Relaxed structures: amorphous As50Ge8Se42

A learned potential made each cell by melting and quenching, and DFT then relaxed it at 0 K.

A cell of the glass, with its volume free (As50Ge8Se42), relaxed in r2SCAN+rVV10:
100
Lattice="14.1011 0 0 0 14.1011 0 0 0 14.1011" pbc="T T T"
Se 6.628 4.191 0.291
Se 8.501 12.071 0.374
As 11.302 6.299 0.508
As 0.463 10.978 0.58
As 0.587 2.921 0.855
As 2.828 4.134 0.94
As 0.925 13.436 0.912
As 13.528 5.143 0.992
As 12.168 10.58 1.109
Se 6.334 9.482 1.171
As 4.691 12.491 1.268
As 7.493 2.301 1.603
Se 1.841 7.817 1.699
As 6.982 7.326 2.028
Ge 11.749 12.894 1.968
Se 2.817 13.402 2.495
Se 10.258 6.337 2.619
As 10.989 1.964 2.873
Se 5.439 2.544 2.859
As 0.481 6.331 2.933
As 9.714 13.927 2.942
Se 4.893 6.493 3.107
Se 13 9.533 3.106
Se 6.272 12.776 3.095
Se 0.844 2.622 3.209
Se 9.025 3.351 3.213
Se 13.595 13.676 3.162
As 2.245 4.613 3.292
Ge 11.158 8.27 3.831
As 6.167 4.604 3.931
As 4.256 10.131 4.038
Se 9.415 9.835 4.208
Ge 7.622 8.232 4.265
As 4.966 12.299 5.079
As 11.665 1.513 5.317
Se 2.212 9.646 5.264
As 10.099 13.673 5.362
Se 8.398 6.318 5.474
Se 3.752 1.927 5.609
Se 12.021 7.185 5.726
As 5.797 9.077 5.691
As 8.293 1.289 5.815
Se 13.394 11.939 5.854
Ge 4.868 4.004 5.95
As 1.722 11.905 5.96
Se 6.803 11.223 6.227
As 1.235 4.525 6.265
Se 10.059 2.732 6.636
Se 3.308 5.697 6.73
As 1.823 2.25 7.038
As 9.967 7.415 7.093
Se 6.746 3.731 7.446
Se 7.466 0.101 7.788
Ge 12.961 11.63 8.138
As 1.953 11.041 8.296
As 13.977 4.968 8.381
Se 10.283 5.643 8.469
Se 12.542 9.357 8.644
As 5.95 1.799 8.658
Se 4.131 11.897 8.727
Se 11.029 12.969 8.73
As 3.226 3.168 8.842
Se 13.265 2.708 8.886
As 5.617 6.98 8.85
As 9.337 11.175 8.974
Se 3.507 8.074 9.323
Se 0.559 12.765 9.333
Se 6.928 9.035 9.461
Ge 4.803 9.965 9.983
As 1.712 4.708 10.067
As 2.579 1.326 10.357
Se 9.362 1.888 10.396
Ge 10.993 9.932 10.372
As 7.673 4.675 10.672
As 7.847 12.197 10.706
As 0.54 2.665 10.936
Se 5.49 5.704 10.88
As 12.146 6.725 10.901
As 7.055 2.284 10.951
As 11.87 13.477 11.124
Se 10.124 7.96 11.37
Ge 9.476 13.885 11.462
Se 11.537 4.497 11.612
Se 0.992 8.978 11.601
Se 3.721 2.66 12.019
As 0.33 11.204 12.206
As 11.904 11.283 12.198
Se 4.766 10.589 12.28
As 8.606 10.661 12.508
Se 2.392 13.392 12.807
As 13.399 7.815 12.853
As 6.59 9.114 12.877
As 8.16 5.44 13.018
As 0.574 5.741 13.037
As 10.265 4.259 13.643
As 9.274 0.16 13.86
As 3.436 1.141 13.898
Se 5.654 0.214 14.007
Se 11.738 0.204 14.012
As 2.695 6.426 14.04

A cell of the glass, with its volume free (As50Ge8Se42), relaxed in r2SCAN+rVV10:
100
Lattice="14.1503 0 0 0 14.1503 0 0 0 14.1503" pbc="T T T"
Ge 13.118 10.692 0.041
As 4.708 1.757 0.109
As 5.568 12.209 0.189
Se 2.946 6.453 0.305
As 10.389 8.565 0.304
Se 9.053 12.205 0.429
Se 3.238 12.557 0.724
As 13.646 13.066 0.815
As 2.239 4.266 0.88
As 8.341 9.928 0.87
Se 7.574 6.279 1.373
Se 4.882 9.119 1.837
Se 11.827 9.707 1.827
As 9.901 6.712 1.918
As 3.719 0.387 1.984
As 13.527 2.503 2.018
As 0.064 4.927 1.978
As 10.517 0.651 2.087
Ge 3.465 7.293 2.431
Se 11.205 2.837 2.645
As 6.067 13.986 2.699
Se 12.437 13.522 2.89
Se 6.655 2.159 3.038
As 3.241 3.803 3.163
As 1.577 10.329 3.214
As 4.024 10.689 3.425
Se 4.649 5.644 3.649
Se 1.509 7.956 3.645
Se 9.219 7.973 3.855
Se 0.383 2.191 4.167
As 1.107 4.496 4.234
Se 8.966 4.275 4.64
As 12.069 5.976 4.573
Se 9.358 13.869 4.593
Se 1.89 13.404 4.88
As 5.897 12.84 4.963
As 4.337 9.055 5.234
Ge 6.429 2.092 5.407
As 9.851 6.323 5.53
As 13.009 8.09 5.494
As 1.196 11.142 5.56
As 6.735 9.682 5.71
Se 11.615 11.156 5.682
As 11.138 0.863 5.818
Se 4.162 2.056 6.097
Ge 3.917 13.828 6.075
As 7.536 0.036 6.228
Se 7.205 4.145 6.27
As 12.995 4.618 6.449
Se 3.157 10.455 6.787
Se 7.048 7.629 6.977
As 0.11 6.662 7.106
As 11.418 9.199 7.077
Ge 11.66 13.002 7.171
As 13.781 1.563 7.684
Se 1.926 4.093 7.736
Se 6.287 10.851 7.791
As 9.858 1.289 7.917
Se 11.121 4.426 7.979
Se 3.641 13.218 8.367
Se 13.672 13.418 8.431
Se 13.206 9.657 8.625
Se 9.866 13.125 8.732
Se 3.007 7.736 8.793
As 11.796 2.356 9.045
Se 5.48 4.906 9.046
As 6.699 8.846 9.041
Ge 3.173 5.453 9.28
As 13.164 7.342 9.266
As 1.351 2.399 9.353
Se 6.79 0.602 9.467
As 4.367 1.033 9.56
Se 9.032 9.328 9.677
As 7.72 2.789 10.05
Ge 1.196 7.574 10.461
As 0.002 4.087 10.6
Se 6.024 11.412 10.764
As 5.517 3.513 11.002
As 10.678 4.061 11.44
As 1.934 5.399 11.43
As 8.282 10.704 11.468
Se 1.658 9.607 11.596
As 3.769 13.859 11.621
Se 13.121 0.805 11.839
As 9.216 2.074 11.923
Se 9.251 5.911 11.911
Se 11.822 10.859 12.153
As 10.327 12.651 12.529
Se 5.577 5.205 12.708
As 5.895 0.03 12.843
Se 2.79 1.596 12.794
As 13.913 2.911 12.787
As 5.09 10.347 12.761
As 7.238 9.067 13.001
Se 13.43 7.256 13.066
Se 11.912 4.023 13.492
Ge 7.767 5.015 13.54
As 11.884 0.079 13.768
As 0.731 8.922 13.761
Se 8.308 2.738 14.009

A cell of the glass, with its volume free (As50Ge8Se42), relaxed in r2SCAN+rVV10:
100
Lattice="14.3276 0 0 0 14.3276 0 0 0 14.3276" pbc="T T T"
As 3.24 8.114 0.206
As 5.241 6.66 0.282
Se 6.448 13.171 0.291
As 0.114 3.126 0.545
Se 11.393 5.127 0.801
Ge 11.71 13.872 0.757
As 1.985 4.766 0.903
Se 13.674 12.5 0.932
Se 2.858 12.426 1.229
As 8.265 0.028 1.321
As 6.669 8.442 1.277
Se 9.832 12.493 1.317
As 1.099 14.072 1.717
As 13.571 7.57 1.827
Ge 4.771 13.68 1.904
As 8.52 6.971 1.974
Se 4.451 1.712 2.084
Se 11.688 1.332 2.311
Se 0.726 9.455 2.347
Se 9.98 8.854 2.46
As 2.612 7.882 2.62
As 0.989 6.016 2.753
Se 1.08 2.485 3.394
Se 4.155 5.01 3.575
Se 5.986 8.328 3.558
As 7.539 0.186 3.824
Se 5.678 13.003 4
As 12.631 14.154 3.968
As 3.208 1.422 4.114
Ge 6.396 5.922 4.186
Se 10.378 5.629 4.439
As 12.44 10.764 4.366
Ge 10.4 7.991 4.621
Se 8.96 12.822 4.729
As 13.804 1.777 5.057
Se 3.635 10.259 5.168
As 4.236 3.366 5.297
As 0.271 11.554 5.302
Se 12.501 8.596 5.487
As 1.439 9.358 5.685
As 10.802 14.034 5.732
Se 8.658 8.845 6.108
As 1 0.262 6.298
As 2.023 3.816 6.268
As 9.36 4.836 6.424
As 11.226 11.675 6.364
Se 5.634 6.469 6.538
As 13.188 4.661 6.827
Ge 7.857 6.734 7.051
Ge 3.734 10.694 7.486
As 13.434 11.742 7.506
Se 2.18 1.88 7.671
Se 13.517 14.156 7.847
As 2.566 5.59 7.945
As 0.224 6.493 7.85
As 11.143 5.487 8.026
Se 3.292 12.975 8.031
Se 1.864 9.35 8.12
Se 5.715 9.932 8.51
Se 7.604 2.592 8.551
As 9.892 8.943 8.552
As 13.468 3.277 8.921
Se 10.17 0.078 9.093
Se 11.064 3.335 9.133
As 5.381 3.042 9.295
Se 8.21 7.396 9.333
Se 8.883 10.839 9.64
As 1.582 12.265 9.613
Se 6.312 13.591 9.724
As 10.829 12.263 9.943
Ge 8.089 0.788 10.059
Se 2.226 4.449 10.055
As 14.309 5.363 10.119
As 4.7 0.853 10.399
Se 13.338 8.945 10.467
As 4.432 9.411 10.531
Se 4.569 6.995 10.789
As 11.106 8.229 10.977
Se 1.24 14.081 11.117
Se 11.312 5.891 11.319
As 13.59 11.095 11.509
As 5.624 3.957 11.631
As 2.698 12.307 11.798
As 8.085 3.866 11.886
Se 6.037 9.738 12.281
As 10.158 12.553 12.331
As 8.022 1.44 12.42
As 6.308 7.303 12.426
As 5.547 1.625 12.634
Se 13.765 3.593 12.571
Se 11.509 0.195 12.79
Se 1.238 10.605 12.79
Ge 12.754 5.66 13.237
Se 10.68 8.964 13.225
As 11.842 11.019 13.34
As 1.881 6.399 13.41
As 14.119 7.64 13.745
Se 1.371 1.202 14.117
As 9.442 6.187 14.152
Se 7.926 4.336 14.263

A cell of the glass, with its volume free (As50Ge8Se42), relaxed in r2SCAN+rVV10:
100
Lattice="14.1786 0 0 0 14.1786 0 0 0 14.1786" pbc="T T T"
Se 11.11 10.113 0
As 13.053 3.913 0.076
As 10.876 7.705 0.156
Ge 5.718 13.712 0.223
As 5.243 11.312 0.458
Se 5.115 7.865 0.846
As 7.73 11.396 0.794
Se 10.714 1.23 0.941
As 7.502 8.248 0.866
Se 1.644 0.39 1.048
As 8.739 4.143 1.091
As 4.839 5.489 1.134
As 13.286 10.243 1.118
As 3.62 1.839 1.179
Se 13.612 5.713 1.592
Se 13.192 12.582 1.75
As 12.723 2.163 1.973
Ge 8.164 6.238 2.202
Se 5.282 0.468 2.351
As 9.307 0.718 2.825
As 7.613 2.603 2.765
As 11.298 3.729 3.212
As 7.609 11.985 3.246
Se 6.028 5.377 3.265
Se 9.882 11.306 3.332
As 12.653 9.783 3.498
Se 3.462 11.949 3.626
Se 6.801 9.75 3.81
Se 1 3.864 3.937
Se 9.581 7.045 3.916
As 14.003 11.865 3.938
Se 0.104 8.089 3.97
As 0.787 1.513 4.367
Se 3.435 8.253 4.576
As 10.475 1.897 4.685
Ge 4.701 10.282 4.737
Se 3.183 1.374 4.76
Ge 13.032 4.493 4.799
As 12.342 13.429 4.931
Se 8.338 3.025 5.038
As 5.28 6.914 5.188
As 12.754 6.914 5.437
As 10.431 11.95 5.642
As 3.105 13.325 5.633
As 8.329 6.038 5.745
As 3.79 5.124 6.012
As 5.557 13.214 6.209
Se 8.855 13.576 6.162
Se 5.546 3.661 6.843
As 0.298 1.651 6.854
Se 12.782 3.343 6.9
Se 4.996 10.973 6.997
Se 7.818 8.003 7.117
As 10.293 5.549 7.163
Se 0.524 10.512 7.278
As 12.811 13.988 7.275
Se 14.066 6.795 7.448
Se 11.024 9.137 7.579
Se 3.638 6.447 8.048
As 0.565 12.738 8.212
Se 9.397 3.627 8.295
Ge 13.283 8.874 8.327
Se 5.359 0.095 8.367
As 8.192 11.549 8.407
As 9.587 7.481 8.638
As 1.579 3.6 8.675
Ge 4.916 4.619 8.931
Se 10.362 11.715 9.515
As 8.799 0.694 9.641
Se 3.412 9.343 9.68
Se 7.267 9.581 9.736
As 6.979 13.214 9.833
Se 3.449 3.052 10.041
Se 13.951 3.379 10.167
As 12.215 0.526 10.375
Ge 8.432 4.258 10.391
Se 6.497 5.669 10.38
Se 13.806 8.724 10.632
As 13.871 12.813 10.584
As 1.507 10.304 10.768
As 1.738 0.024 11.042
As 10.181 13.471 11.156
Se 7.812 2.154 11.326
As 4.283 8.767 11.887
Ge 0.616 2.006 11.962
Se 10.047 5.094 11.967
As 13.45 5.859 12.034
As 10.059 7.53 11.988
As 7.801 10.215 11.986
As 5.449 10.961 12.195
Se 1.605 5.541 12.532
As 7.663 7.788 12.59
Se 12.7 1.099 12.663
Se 2.226 9.518 12.953
As 4.304 1.012 13.062
As 2.56 13.403 13.257
As 1.326 3.507 13.8
As 13.312 7.322 14.005
Se 8.047 13.614 13.951
Se 6.55 4.312 14.072

A cell of the glass, with its volume free (As50Ge8Se42), relaxed in r2SCAN+rVV10:
100
Lattice="14.2023 0 0 0 14.2023 0 0 0 14.2023" pbc="T T T"
Se 11.455 13.046 0.131
Ge 2.588 2.148 0.28
As 2.211 6.113 0.291
Se 6.25 10.097 0.267
As 9.061 12.547 0.279
As 4.149 11.279 0.516
As 8.935 5.609 0.587
As 4.134 7.668 0.593
As 10.09 9.307 0.576
As 3.606 4.248 1.05
Se 12.45 9.262 1.121
Se 2.635 9.42 1.105
As 13.474 4.823 1.662
Se 11.184 2.354 1.786
As 4.136 1.097 1.879
Se 9.044 7.623 1.906
Se 8.211 14.167 1.85
Se 1.189 12.365 1.961
Se 9.157 10.958 2.07
As 0.92 6.56 2.384
As 11.854 12.691 2.483
Se 8.1 4.59 2.604
Se 5.186 6.809 2.656
Se 4.797 11.885 2.747
As 13.916 14.081 2.788
Ge 10.334 0.421 2.87
As 0.69 3.137 2.859
As 3.035 13.465 3.117
Ge 10.258 3.902 3.342
Se 11.92 5.639 3.364
As 1.957 4.955 4.017
As 5.01 8.435 4.397
As 7.42 9.063 4.599
As 13.318 2.882 4.772
Se 10.968 9.564 4.8
Se 10.047 0.709 5.212
As 13.631 13.518 5.238
Se 7.479 3.552 5.533
As 9.867 3.055 5.666
As 0.094 5.009 5.713
Se 6.724 11.109 5.698
As 1.398 12.149 5.944
As 4.723 6.526 6.019
Se 0.357 1.357 6.157
Se 0.134 10.08 6.185
Se 4.374 13.638 6.187
As 11.547 7.684 6.267
As 4.372 1.773 6.378
Se 9.578 6.348 6.526
Se 2.562 7.537 6.453
As 12.106 10.898 6.521
As 8.903 11.756 6.475
Ge 7.84 7.987 6.789
As 6.685 2.112 7.293
Se 1.587 3.987 7.32
As 9.109 9.782 7.992
As 5.98 6.993 8.098
Se 7.907 13.225 8.113
As 11.471 9.193 8.247
Se 11.672 0.207 8.332
As 1.446 13.166 8.267
As 3.851 12.502 8.617
As 3.782 2.088 8.796
Se 5.605 3.653 8.845
Se 13.368 6.597 8.822
As 2.457 8.134 8.762
As 4.788 8.986 9.075
As 9.258 2.999 9.332
Ge 0.876 5.021 9.335
As 11.724 3.455 9.368
As 0.049 11.56 9.505
Ge 9.753 13.702 9.53
Se 4.97 0.153 9.666
As 0.562 1.569 9.956
Se 2.826 6.125 10.049
Ge 8.649 10.498 10.317
As 12.346 1.314 10.392
Se 6.582 11.538 10.736
Se 9.038 4.861 10.82
As 12.069 6.858 10.848
As 1.631 10.216 10.937
Se 10.506 11.851 10.872
Se 8.932 1.184 10.971
Se 3.288 11.9 11.156
Se 0.518 3.648 11.253
Se 4.652 8.202 11.37
As 11.376 4.556 11.542
Se 8.439 8.541 11.618
As 13.538 12.769 11.591
As 1.252 0.109 11.932
Ge 6.347 9.63 12.138
Se 3.886 1.598 12.499
Se 13.752 7.351 12.473
As 12.719 9.493 12.939
As 0.468 11.031 12.986
As 5.296 4.125 13.269
Se 6.802 6.055 13.732
Se 0.377 1.419 13.847
As 5.472 0.555 13.995
Se 6.844 2.557 14.199

A cell of the glass, with its volume free (As50Ge8Se42), relaxed in r2SCAN+rVV10:
100
Lattice="14.1321 0 0 0 14.1321 0 0 0 14.1321" pbc="T T T"
Ge 4.919 2.146 0.055
Se 3.457 4.155 0.303
Se 8.107 10.65 0.394
Se 7.003 3.559 0.851
As 12.355 7.637 1.092
As 9.971 0.471 1.331
Se 1.99 13.343 1.259
Se 6.27 7.256 1.482
As 12.241 5.348 1.894
Se 10.035 7.862 1.853
Ge 1.815 11.036 1.851
Se 11.705 13.071 2.11
Se 1.431 7.192 2.289
Se 10.396 2.603 2.445
As 3.608 4.406 2.661
As 0.452 5.008 2.698
Se 13.902 10.591 2.955
As 6.141 4.165 3.062
As 12.676 2.251 3.187
Se 3.68 10.326 3.177
Se 6.665 12.514 3.189
Se 2.843 2.199 3.265
Se 6.494 1.852 3.586
As 11.147 8.383 3.943
As 8.742 11.599 3.905
As 0.304 8.482 3.964
Ge 11.953 0.14 4.149
As 11.52 5.91 4.204
As 7.566 9.46 4.215
As 4.475 1.615 4.887
Ge 2.435 9.2 4.889
Se 9.77 0.586 5.075
As 13.817 5.338 5.06
As 5.376 12.313 5.218
Se 13.993 13.682 5.285
As 12.653 3.163 5.508
Se 3.622 7.238 5.541
As 9.222 8.086 5.49
Se 8.124 4.846 5.624
Se 4.703 3.824 5.876
Se 6.062 10.135 6.007
Se 11.566 11.078 6.013
As 0.469 1.71 6.228
As 9.026 12.696 6.182
Se 6.782 13.787 6.506
Se 1.954 10.537 6.811
As 6.85 3.218 6.894
As 10.036 4.993 7.044
As 9.599 9.771 7.24
Se 13.171 7.764 7.37
As 2.604 6.696 7.651
As 12.856 12.101 7.788
Ge 1.163 8.658 8.072
As 2.75 13.751 8.182
Se 7.575 8.181 8.25
Se 11.653 14.122 8.301
Ge 13.702 1.202 8.531
Se 9.534 3.185 8.644
Ge 11.444 8.865 8.594
Se 3.717 1.734 8.712
Se 6.038 4.422 8.811
As 8.966 6.452 8.833
As 4.351 7.423 9.208
As 6.336 12.176 9.152
As 3.881 12.107 9.638
Se 13.024 3.167 9.689
As 0.834 13.564 9.747
As 7.161 0.322 9.826
Se 12.168 10.747 9.797
As 8.072 4.466 10.112
Se 10.713 7.262 10.241
Se 1.168 9.341 10.344
Ge 4.985 1.046 10.642
As 0.961 5.946 10.662
As 8.964 10.752 10.726
As 3.562 9.232 10.783
As 3.473 5.789 10.872
As 9.732 13.108 10.871
As 0.895 3.479 10.973
Se 6.646 11.127 11.358
As 1.82 0.407 11.81
As 3.939 13.284 11.797
Se 5.395 2.974 11.909
As 7.773 8.088 12.154
As 7.844 13.962 12.184
Se 9.151 1.925 12.313
Se 3.802 7.531 12.528
Se 11.748 4.654 12.561
Se 11.4 13.007 12.619
As 12.439 6.98 12.819
As 9.573 9.665 12.872
As 0.672 6.212 13.124
As 13.93 3.841 13.237
Se 8.725 6.171 13.244
Se 14.042 11.097 13.212
As 11.162 1.174 13.399
As 0.375 13.453 13.596
As 6.437 5.646 13.813
Se 1.821 9.928 13.871
As 6.286 9.098 13.991
